Relaxed structures: Si0.25Ge0.6875Sn0.0625/Ge on Ge(110)

Each layer is strained to the substrate's lattice, and an alloy is one quasirandom cell.

Bulk Si0.25Ge0.6875Sn0.0625, strained in its (110) plane (22 Ge, 8 Si and 2 Sn atoms), relaxed in r2SCAN+rVV10:
32
Lattice="7.9903 0 0 0 11.3 0 0 0 7.9874" pbc="T T T"
Ge 0.001 0.027 0.988
Si 3.996 0.006 1.015
Ge 1.993 4.225 0.998
Ge 5.999 4.164 0.981
Ge 4.015 5.621 1.01
Ge 7.971 5.63 1.015
Ge 5.969 9.891 1.022
Ge 2.024 9.996 1.08
Ge 5.988 2.727 2.917
Ge 0.006 1.392 3.014
Ge 3.988 1.369 2.988
Ge 2.001 2.834 3.026
Ge 4.006 7.11 2.993
Ge 7.98 7.119 2.988
Si 5.992 8.496 3.004
Ge 1.998 8.55 3.013
Si 1.993 10.026 4.911
Si 0.003 0.025 5
Si 3.99 0.003 4.975
Si 1.997 4.242 4.992
Sn 5.994 4.181 5.009
Ge 0.089 5.683 4.974
Ge 3.906 5.673 4.978
Ge 5.995 9.915 4.967
Ge 4.002 1.359 6.997
Si 7.984 1.382 6.972
Ge 1.974 2.81 6.958
Ge 4.056 7.011 6.993
Ge 7.928 7.021 6.997
Sn 2.002 8.54 6.974
Ge 5.987 8.479 6.979
Si 6.016 2.694 7.068

A superlattice of the two layers (108 Ge, 16 Si and 4 Sn atoms), relaxed in r2SCAN:
128
Lattice="7.9903 0 0 0 11.3 0 0 0 31.9553" pbc="T T T"
Ge 2.028 9.902 0.943
Ge 1.997 4.258 1.039
Ge 5.991 4.261 0.976
Ge 0.001 5.68 1.028
Ge 3.992 5.683 1.032
Ge 0.011 11.278 1.006
Si 3.986 11.281 1.005
Ge 5.963 9.889 1.05
Ge 5.986 2.716 2.85
Ge 0.018 1.382 3.007
Ge 3.971 1.357 2.973
Ge 2 2.839 3.038
Ge 3.995 7.137 3.021
Ge 7.987 7.144 3.005
Si 5.989 8.503 3.027
Ge 1.998 8.576 2.983
Si 1.991 10.052 4.883
Si 3.992 0.017 4.974
Si 7.988 0.041 5.007
Si 1.994 4.242 4.999
Sn 5.994 4.16 4.97
Ge 0.084 5.677 4.967
Ge 3.908 5.665 4.977
Ge 5.994 9.929 4.974
Sn 2 8.542 6.941
Ge 4.001 1.369 6.991
Si 7.981 1.391 6.975
Ge 1.971 2.815 6.96
Ge 4.056 7.011 6.986
Ge 7.924 7.021 6.987
Ge 5.985 8.483 6.974
Si 6.015 2.702 7.057
Si 3.995 0.008 8.987
Ge 7.989 0.028 8.969
Ge 1.992 4.23 8.98
Ge 5.998 4.171 8.962
Ge 4.013 5.626 8.993
Ge 7.971 5.636 8.994
Ge 5.967 9.894 8.999
Ge 2.023 9.994 9.049
Ge 5.987 2.734 10.907
Ge 0.006 1.395 10.993
Ge 3.988 1.37 10.956
Ge 2.001 2.836 11
Ge 4.007 7.112 10.974
Ge 7.978 7.126 10.963
Si 5.99 8.499 10.974
Ge 1.999 8.551 10.991
Ge 0.091 5.688 12.944
Ge 5.995 9.913 12.931
Si 1.994 10.024 12.896
Si 3.991 11.299 12.934
Si 0.003 0.02 12.97
Si 1.995 4.248 12.955
Sn 5.995 4.186 13.012
Ge 3.903 5.68 12.962
Si 0 1.373 14.935
Ge 3.995 1.375 14.928
Ge 1.968 2.811 14.906
Ge 5.994 8.471 14.934
Ge 4.05 7.02 14.978
Ge 7.938 7.018 14.972
Sn 1.999 8.561 14.987
Si 6.021 2.68 15.067
Ge 1.994 4.206 16.935
Ge 6 9.888 16.945
Ge 4.008 0.024 16.984
Ge 7.981 0.047 16.955
Ge 6 4.142 16.979
Ge 4.019 5.59 16.954
Ge 7.97 5.601 16.96
Ge 1.993 9.982 17.12
Ge 4.006 7.037 18.945
Ge 5.996 8.469 18.949
Ge 4.012 1.425 18.985
Ge 7.976 1.424 18.977
Ge 1.998 2.82 18.96
Ge 5.995 2.836 19.031
Ge 7.982 7.038 18.955
Ge 1.997 8.448 19.003
Ge 2 4.236 20.962
Ge 5.993 4.256 21.002
Ge 0.005 5.654 20.976
Ge 3.993 5.658 20.971
Ge 2 9.86 20.995
Ge 5.993 9.873 20.961
Ge 0.006 11.282 20.959
Ge 3.992 11.285 20.967
Ge 0.002 1.401 22.96
Ge 3.996 1.401 22.969
Ge 1.999 2.819 22.964
Ge 5.994 2.816 22.974
Ge 0.004 7.062 22.977
Ge 3.994 7.062 22.974
Ge 1.999 8.472 22.997
Ge 5.994 8.472 22.971
Ge 1.999 4.231 24.969
Ge 5.994 4.228 24.968
Ge 0 5.644 24.971
Ge 3.998 5.644 24.969
Ge 1.998 9.888 24.981
Ge 5.994 9.883 24.974
Ge 0.001 11.298 24.969
Ge 3.996 11.298 24.978
Ge 0.001 1.408 26.97
Ge 3.995 1.411 26.98
Ge 1.997 2.823 26.975
Ge 5.994 2.818 26.96
Ge 0.002 7.056 26.974
Ge 3.994 7.06 26.969
Ge 1.997 8.475 26.97
Ge 5.995 8.473 26.979
Ge 5.991 4.231 28.947
Ge 0.002 0.008 28.978
Ge 3.994 0.007 28.988
Ge 2 4.227 28.984
Ge 3.997 5.642 28.964
Ge 7.989 5.643 28.975
Ge 1.998 9.89 28.962
Ge 5.993 9.893 28.98
Ge 5.986 2.84 30.947
Ge 2.003 8.461 30.939
Ge 4.003 1.396 31.014
Ge 7.983 1.423 30.983
Ge 2.004 2.825 31
Ge 4.001 7.055 30.96
Ge 7.984 7.067 30.968
Ge 5.987 8.486 30.986
